Relaxed structures from a DFT study of an O vacancy holding one H in amorphous InGaZnO4 of low density (5.53 g/cm³)

They can include metastable forms and reference structures, such as a clean host or a free molecule. Learned potentials proposed many of the starting structures, and made any amorphous part.

A periodic cell (Ga24HIn24O95Zn24, charge +1), relaxed in HSE06:
168
Lattice="13.1425 0 0 0 13.1425 0 0 0 13.1425" pbc="T T T"
O 3.725 0.13 0.068
Zn 5.493 4.496 0.169
O 11.222 1.092 0.337
Zn 7.896 1.926 0.274
Zn 10.193 7.059 0.275
O 12.055 7.462 0.359
O 5.346 10.767 0.425
O 3.656 5.108 0.63
O 11.497 4.281 0.794
Ga 6.604 12.084 0.939
Ga 8.421 9.678 0.988
Ga 2.372 8.31 1.054
In 11.77 9.807 1.053
O 4.197 7.861 1.172
O 7.072 8.377 1.19
O 2.608 10.14 1.204
O 0.876 12.991 1.248
Zn 2.445 3.59 1.327
In 13.002 5.69 1.34
Ga 5.408 9.226 1.502
Ga 12.243 0.271 1.593
O 6.254 5.485 1.592
O 9.983 8.853 1.56
O 8.052 11.293 1.606
In 9.704 4.142 1.831
O 9.207 6.167 1.795
Zn 3.848 0.55 2.006
Ga 4.516 6.176 2.038
Ga 7.421 6.775 2.132
O 11.578 11.745 2.062
O 8.463 2.052 2.247
O 5.867 0.036 2.304
O 3.731 2.418 2.284
O 1.461 7.222 2.258
In 1.459 11.319 2.398
O 1.03 4.33 2.5
O 0.069 9.618 2.519
O 12.085 1.536 2.976
O 11.986 6.732 3.068
O 5.646 9.897 3.19
In 10.059 7.769 3.337
O 3.688 5.091 3.395
Ga 0.243 7.994 3.416
O 3.26 12.376 3.375
O 5.306 7.058 3.495
In 6.943 1.503 3.6
In 10.134 1.615 3.678
O 8.005 7.455 3.745
Ga 3.991 3.313 3.828
O 10.292 3.824 3.801
In 5.253 11.742 3.915
Ga 1.64 5.021 4.124
In 11.761 11.315 4.149
O 0.609 11.931 4.147
O 10.788 9.518 4.327
In 12.919 2.693 4.43
Zn 11.429 5.382 4.521
Zn 6.176 8.536 4.499
O 5.603 2.865 4.59
O 2.388 3.386 4.821
Ga 4.113 6.494 4.832
O 10.709 13.005 4.806
O 6.082 0.211 4.983
O 13.118 4.622 5.014
O 8.548 1.612 5.065
O 2.271 6.431 5.092
O 0.2 8.259 5.224
In 2.16 12.847 5.17
O 10.331 6.813 5.298
Zn 8.363 6.589 5.523
O 4.407 8.166 5.705
O 0.763 1.311 5.782
O 5.172 10.937 5.833
O 11.34 2.399 5.935
O 7.909 11.465 5.885
Zn 9.041 12.935 5.887
O 3.455 1.217 5.972
Zn 9.329 3.178 6.015
In 11.44 8.536 6.014
Zn 6.229 4.125 6.095
Ga 5.252 1.292 6.193
O 5.026 5.567 6.152
O 7.245 8.073 6.202
O 8.108 4.778 6.268
Ga 2.177 2.462 6.408
Zn 1.481 7.454 6.516
In 11.949 0.388 6.623
O 12.224 11.385 6.562
In 3.695 9.839 6.702
O 2.501 11.575 6.69
Zn 8.098 9.722 6.802
Ga 6.406 11.769 6.914
O 6.138 2.536 7.267
In 5.645 7.234 7.279
O 9.903 9.346 7.319
Zn 0.81 10.834 7.361
O 1.904 9.139 7.565
O 10.044 13.016 7.643
O 5.504 0.053 7.714
Zn 11.693 3.188 7.729
O 9.591 3.174 8.029
O 2.231 3.252 7.987
O 11.978 8.029 7.951
Zn 10.773 11.139 7.982
O 7.025 10.625 8.22
O 4.728 8.782 8.343
In 8.318 4.909 8.426
O 1.468 6.696 8.351
O 12.253 1.4 8.484
O 12.506 4.605 8.605
Zn 1.323 4.824 8.733
O 6.619 6.084 8.693
Ga 10.27 8.101 8.685
Ga 6.204 1.416 8.755
O 9.901 6.253 8.801
O 0.798 11.883 9.014
In 9.643 1.335 9.11
Ga 0.176 7.745 9.13
In 2.885 8.698 9.517
O 7.658 0.872 9.648
Zn 3.124 2.704 9.64
Ga 11.373 5.468 9.723
O 11.381 10.548 9.664
In 2.648 12.226 9.739
In 5.883 10.019 9.772
O 3.871 10.638 9.911
Ga 0.092 1.153 9.997
O 5.059 2.281 9.975
O 9.459 8.764 10.132
O 2.061 1.073 10.18
O 0.924 9.03 10.219
Zn 5.62 6.644 10.295
O 7.755 4.067 10.351
O 12.327 6.871 10.419
O 3.753 7.118 10.431
O 2.332 4.311 10.526
In 0.021 10.933 10.745
O 6.52 8.316 10.788
Ga 6.064 3.555 10.875
H 6.454 11.444 10.893
O 10.215 1.616 10.999
O 12.923 2.711 11.045
Zn 7.712 12.578 11.023
O 10.577 4.541 11.059
Ga 10.183 10.288 11.107
O 9.499 11.992 11.214
Ga 8.214 8.125 11.34
O 12.849 13.067 11.341
O 5.26 5.087 11.437
Ga 8.874 4.758 11.661
O 2.029 11.667 11.729
Ga 1.126 3.664 11.782
In 2.981 5.969 11.928
Zn 10.869 13.137 11.892
Zn 0.146 7.334 12.017
O 8.774 6.546 12.12
O 11.756 10.325 12.246
In 11.206 2.908 12.316
O 8.863 9.508 12.37
In 1.603 0.462 12.524
O 1.946 7.757 12.531
Zn 5.18 1.131 12.624
O 6.119 2.778 12.623
O 0.893 5.277 12.63
O 6.988 0.25 12.789
Zn 3.524 11.2 12.919
O 1.888 2.483 12.955
O 8.93 3.548 13.079

A periodic cell (Ga24HIn24O95Zn24, charge +1), relaxed in r2SCAN:
168
Lattice="13.1425 0 0 0 13.1425 0 0 0 13.1425" pbc="T T T"
O 3.782 0.094 -0.001
Zn 5.515 4.414 0.296
Zn 10.261 7.017 0.339
O 12.121 7.44 0.281
O 11.188 1.1 0.356
Zn 7.895 1.993 0.374
O 5.452 10.816 0.601
O 11.528 4.282 0.738
O 3.659 5.045 0.699
Ga 2.426 8.292 0.938
Ga 8.454 9.689 0.99
In 11.809 9.751 0.969
Ga 6.72 12.102 1.034
O 2.65 10.116 1.06
O 4.241 7.861 1.172
O 0.906 12.991 1.192
In 13.036 5.648 1.308
O 7.1 8.394 1.27
Zn 2.421 3.52 1.363
Ga 12.272 0.249 1.545
O 10.014 8.798 1.514
Ga 5.437 9.248 1.602
O 6.254 5.485 1.672
O 8.193 11.313 1.67
Zn 3.941 0.515 1.922
In 9.778 4.146 1.851
O 9.219 6.162 1.873
O 11.581 11.71 1.953
Ga 4.51 6.189 2.077
O 1.46 7.175 2.078
Ga 7.429 6.78 2.195
O 5.918 0.063 2.342
O 8.457 2.128 2.286
O 3.714 2.366 2.331
In 1.485 11.273 2.273
O 0.106 9.58 2.436
O 0.975 4.238 2.569
O 12.077 1.403 3.006
O 11.984 6.697 3.009
Ga 0.27 7.945 3.304
O 5.638 9.885 3.328
O 3.26 12.366 3.295
O 3.695 5.087 3.405
In 10.046 7.775 3.352
O 5.26 7.116 3.549
In 6.904 1.516 3.635
In 10.093 1.559 3.655
Ga 4.004 3.317 3.848
O 10.531 3.777 3.764
O 7.976 7.475 3.826
In 11.705 11.335 4.045
O 0.576 11.882 4.028
In 5.19 11.718 4.053
Ga 1.652 5.005 4.15
In 12.759 2.84 4.288
O 10.688 9.571 4.298
Zn 11.502 5.512 4.613
Zn 6.176 8.523 4.615
O 5.59 2.873 4.658
O 10.562 12.946 4.768
O 2.451 3.444 4.89
Ga 4.08 6.526 4.868
O 2.224 6.557 4.907
In 2.021 13.034 4.893
O 6.036 0.207 5.026
O 8.509 1.615 5.085
O 0.003 4.674 5.106
O 0.106 8.226 5.087
O 10.32 6.867 5.327
Zn 8.341 6.628 5.603
O 0.675 1.395 5.679
O 11.277 2.405 5.925
O 4.317 8.164 5.852
Zn 8.899 12.88 5.879
O 3.386 1.166 5.981
Zn 9.301 3.164 6.043
In 11.435 8.674 5.997
O 4.953 10.959 6.039
O 7.755 11.403 6.013
Ga 5.202 1.328 6.212
Zn 6.192 4.179 6.175
O 4.939 5.575 6.203
O 8.1 4.782 6.263
O 7.15 8.058 6.34
Ga 2.116 2.459 6.405
Zn 1.391 7.487 6.367
O 12.136 11.412 6.501
O 2.347 11.735 6.52
In 11.858 0.408 6.552
Zn 8.027 9.69 6.946
In 3.495 9.762 6.917
Ga 6.276 11.724 7.078
H 2.89 12.31 7.087
O 6.042 2.59 7.319
In 5.468 7.236 7.429
O 1.536 9.259 7.371
O 9.863 9.369 7.369
Zn 0.646 10.983 7.459
O 9.957 13.008 7.589
O 5.474 0.105 7.735
Zn 11.734 3.228 7.658
O 12.049 8.102 7.889
O 2.201 3.183 8.014
O 9.623 3.235 8.028
Zn 10.693 11.185 7.976
O 1.536 6.668 8.127
In 8.349 4.94 8.437
O 6.978 10.652 8.439
O 12.084 1.388 8.503
O 12.57 4.589 8.559
O 4.492 8.831 8.572
Zn 1.386 4.851 8.664
O 6.564 6 8.685
Ga 10.386 8.113 8.691
Ga 6.18 1.444 8.786
O 9.963 6.275 8.789
Ga 0.417 7.89 8.917
O 0.793 12.218 8.984
In 9.762 1.387 9.054
O 7.71 0.972 9.584
O 11.438 10.609 9.606
Zn 3.122 2.64 9.664
Ga 11.479 5.507 9.676
In 2.892 12.297 9.69
Ga 0.144 0.991 9.877
In 5.844 9.834 9.876
O 5.077 2.241 10.096
O 1.03 9.155 10.122
O 12.536 6.912 10.235
O 9.633 8.71 10.203
O 2.017 1.147 10.314
O 7.786 4.105 10.385
Zn 5.7 6.5 10.369
O 3.8 6.849 10.372
O 2.303 4.245 10.501
In 2.999 8.7 10.492
O 6.669 8.139 10.734
In 0.099 11.02 10.695
Ga 6.132 3.516 10.945
O 12.84 2.635 10.983
O 10.637 4.549 10.998
O 9.938 1.529 11.1
Ga 10.256 10.291 11.082
Zn 8.231 0.136 11.243
O 4.301 10.156 11.151
O 9.577 11.979 11.251
Ga 8.338 8.092 11.37
O 12.823 13.067 11.357
O 5.295 5.011 11.559
O 2.032 11.647 11.62
Ga 1.048 3.588 11.72
Ga 8.95 4.773 11.664
In 3.05 5.734 11.918
Zn 0.188 7.208 11.928
Zn 10.965 13.091 11.93
O 8.852 6.531 12.2
O 11.82 10.298 12.175
In 11.175 2.867 12.275
O 2.069 7.751 12.348
O 8.822 9.568 12.35
In 1.666 0.455 12.457
Zn 5.23 1.073 12.507
O 0.91 5.256 12.577
O 6.17 2.736 12.7
O 7.071 0.259 12.824
Zn 3.686 11.129 12.756
O 1.825 2.499 12.983
O 8.981 3.564 13.087

A periodic cell (Ga24HIn24O95Zn24, charge +1), relaxed in HSE06:
168
Lattice="13.1425 0 0 0 13.1425 0 0 0 13.1425" pbc="T T T"
O 3.782 0.099 0.004
Zn 5.519 4.44 0.272
Zn 10.26 7.033 0.343
O 12.122 7.424 0.284
O 11.204 1.115 0.357
Zn 7.886 2.004 0.387
O 5.457 10.816 0.61
O 11.542 4.282 0.722
O 3.669 5.067 0.68
Ga 2.421 8.308 0.953
Ga 8.451 9.688 0.987
In 11.787 9.793 0.983
Ga 6.716 12.106 1.043
O 2.638 10.131 1.075
O 4.232 7.88 1.2
O 0.895 12.991 1.187
Zn 2.434 3.525 1.341
In 13.046 5.656 1.287
O 7.101 8.403 1.284
O 10.018 8.818 1.529
Ga 12.272 0.267 1.555
Ga 5.439 9.256 1.614
O 6.258 5.506 1.654
O 8.19 11.312 1.655
In 9.809 4.164 1.835
Zn 3.935 0.514 1.932
O 9.221 6.164 1.865
O 11.574 11.733 1.973
Ga 4.52 6.198 2.073
O 1.446 7.201 2.081
Ga 7.438 6.784 2.19
O 5.911 0.058 2.35
O 8.438 2.092 2.298
O 3.725 2.373 2.314
In 1.471 11.285 2.272
O 0.097 9.595 2.417
O 1.008 4.286 2.517
O 12.053 1.419 3.014
O 11.963 6.712 2.988
Ga 0.242 7.961 3.284
O 5.637 9.902 3.334
O 3.246 12.372 3.313
O 3.718 5.087 3.393
In 10.043 7.794 3.354
In 6.894 1.5 3.64
In 10.067 1.557 3.646
O 5.266 7.113 3.553
O 10.506 3.763 3.747
Ga 4.014 3.318 3.827
O 7.991 7.468 3.817
O 0.566 11.893 4.02
Ga 1.654 4.993 4.12
In 11.698 11.355 4.06
In 5.161 11.715 4.067
In 12.723 2.805 4.343
O 10.723 9.573 4.309
O 5.593 2.862 4.639
Zn 11.498 5.505 4.561
Zn 6.161 8.524 4.615
O 10.558 12.96 4.772
O 2.457 3.436 4.861
O 2.235 6.52 4.913
Ga 4.085 6.514 4.865
In 2.006 13.025 4.907
O 6.023 0.195 5.018
O 8.502 1.609 5.082
O 13.139 4.653 5.051
O 0.097 8.201 5.072
O 10.323 6.862 5.31
Zn 8.342 6.622 5.593
O 0.679 1.399 5.681
O 4.318 8.155 5.85
Zn 8.899 12.88 5.891
O 3.385 1.163 5.968
O 11.268 2.406 5.95
In 11.436 8.631 5.991
O 4.943 10.951 6.048
O 7.753 11.408 6.045
Zn 9.278 3.145 6.067
Ga 5.196 1.305 6.212
Zn 6.192 4.16 6.168
O 4.961 5.576 6.194
O 8.1 4.782 6.286
Zn 1.401 7.484 6.349
O 7.158 8.06 6.333
Ga 2.131 2.466 6.382
O 12.15 11.457 6.515
O 2.353 11.739 6.517
In 11.837 0.419 6.576
In 3.508 9.743 6.932
Zn 8.032 9.69 6.965
Ga 6.264 11.705 7.093
H 2.899 12.3 7.087
O 6.044 2.568 7.303
O 1.549 9.262 7.342
In 5.489 7.229 7.407
O 9.876 9.362 7.362
Zn 0.664 10.993 7.459
O 9.954 13.016 7.607
O 5.484 0.099 7.732
Zn 11.715 3.215 7.71
O 12.053 8.125 7.891
O 2.219 3.193 7.986
O 9.606 3.227 8.049
Zn 10.715 11.177 7.976
O 1.52 6.668 8.115
In 8.352 4.954 8.447
O 12.083 1.38 8.516
O 6.953 10.637 8.455
O 12.564 4.595 8.568
O 4.511 8.797 8.558
Zn 1.384 4.848 8.65
O 6.571 6.01 8.68
Ga 10.394 8.119 8.693
Ga 6.181 1.437 8.781
O 9.968 6.281 8.792
Ga 0.422 7.89 8.911
O 0.779 12.218 8.999
In 9.744 1.384 9.065
O 7.705 0.963 9.59
Zn 3.115 2.638 9.649
O 11.436 10.628 9.626
Ga 11.482 5.515 9.685
In 2.887 12.281 9.681
Ga 0.15 0.966 9.879
In 5.82 9.802 9.871
O 5.089 2.254 10.076
O 1.04 9.163 10.103
O 12.533 6.924 10.23
O 9.632 8.723 10.194
O 2.016 1.14 10.306
O 7.789 4.118 10.389
Zn 5.686 6.508 10.359
O 3.786 6.871 10.407
O 2.305 4.242 10.496
In 2.98 8.707 10.549
O 6.678 8.138 10.734
In 0.101 11.02 10.701
Ga 6.136 3.518 10.938
O 12.845 2.625 10.992
O 10.641 4.542 10.995
O 9.944 1.524 11.097
Ga 10.265 10.288 11.096
Zn 8.226 0.11 11.245
O 4.312 10.125 11.173
O 9.576 11.964 11.307
Ga 8.347 8.086 11.358
O 12.828 13.059 11.365
O 5.291 5.006 11.535
O 2.03 11.65 11.618
Ga 1.057 3.578 11.712
Ga 8.961 4.767 11.669
In 3.035 5.732 11.915
Zn 0.177 7.217 11.93
Zn 10.97 13.098 11.937
O 8.872 6.529 12.181
O 11.833 10.28 12.185
In 11.187 2.864 12.268
O 2.055 7.765 12.366
O 8.849 9.535 12.36
In 1.67 0.449 12.453
Zn 5.236 1.075 12.516
O 0.921 5.252 12.56
O 6.172 2.745 12.691
O 7.066 0.26 12.83
Zn 3.69 11.134 12.762
O 1.836 2.488 12.966
O 8.989 3.569 13.1
